Relaxed structures: Im-3m Fe(110) on P63/mmc RhTe(10-10)

4 cells of Fe(110) on 1 of RhTe(10-10), with [1-10] along [1-210]; the film is strained by −0.3% and −0.8% in the plane and +0.6% along its normal. The learned potential PET-MAD placed the film on the substrate, for up to three pairs of terminations. DFT then relaxed up to 6 Å on each side of the interface, with the rest of the substrate held and the rest of the film rigid, and the same atoms of each slab alone.

The interface (Fe24Rh8Te8), relaxed in r2SCAN+rVV10:
40
Lattice="4.0058 0 0 0 5.6933 0 0 0 38.4" pbc="T T F"
Te 4.003 1.421 6.991
Rh 1.998 0.047 8.231
Rh 2.004 2.793 8.228
Te 4.003 4.268 9.186
Te 2.002 1.423 10.453
Rh 0.001 2.849 11.538
Rh 4.005 5.69 11.537
Te 2.003 4.27 12.714
Te 0 1.423 13.87
Rh 2.003 0.001 15.012
Rh 2.003 2.844 15.011
Te 0 4.269 16.109
Te 2.002 1.425 17.382
Rh 4.004 0.153 19.066
Rh 4.004 2.709 19.065
Te 2.001 4.277 19.214
Fe 2 0.062 21.293
Fe 4.004 1.43 21.287
Fe 2.001 2.797 21.293
Fe 4.004 4.277 21.284
Fe 4.003 0.004 23.311
Fe 2 1.43 23.307
Fe 4.003 2.856 23.311
Fe 2 4.276 23.32
Fe 2 0.007 25.331
Fe 4.003 1.43 25.336
Fe 2 2.853 25.331
Fe 4.003 4.276 25.342
Fe 4.003 0.006 27.365
Fe 2 1.43 27.365
Fe 4.003 2.853 27.365
Fe 2 4.276 27.365
Fe 2 0.006 29.395
Fe 4.003 1.43 29.395
Fe 2 2.853 29.395
Fe 4.003 4.276 29.395
Fe 4.003 0.006 31.426
Fe 2 1.43 31.426
Fe 4.003 2.853 31.426
Fe 2 4.276 31.426

The strained slab of Im-3m Fe(110) alone (Fe24), relaxed in r2SCAN+rVV10:
24
Lattice="4.0058 0 0 0 5.6933 0 0 0 24" pbc="T T F"
Fe 2.001 0.006 6.932
Fe 4.004 1.43 6.932
Fe 2.001 2.853 6.932
Fe 4.004 4.277 6.932
Fe 4.004 0.006 8.946
Fe 2.001 1.43 8.946
Fe 4.004 2.853 8.946
Fe 2.001 4.276 8.946
Fe 2.001 0.006 10.979
Fe 4.004 1.43 10.979
Fe 2.001 2.853 10.979
Fe 4.004 4.277 10.979
Fe 4.004 0.006 13.015
Fe 2.001 1.43 13.015
Fe 4.004 2.853 13.015
Fe 2.001 4.277 13.015
Fe 2.001 0.006 15.046
Fe 4.004 1.43 15.046
Fe 2.001 2.853 15.046
Fe 4.004 4.277 15.046
Fe 4.004 0.006 17.077
Fe 2.001 1.43 17.077
Fe 4.004 2.853 17.077
Fe 2.001 4.277 17.077
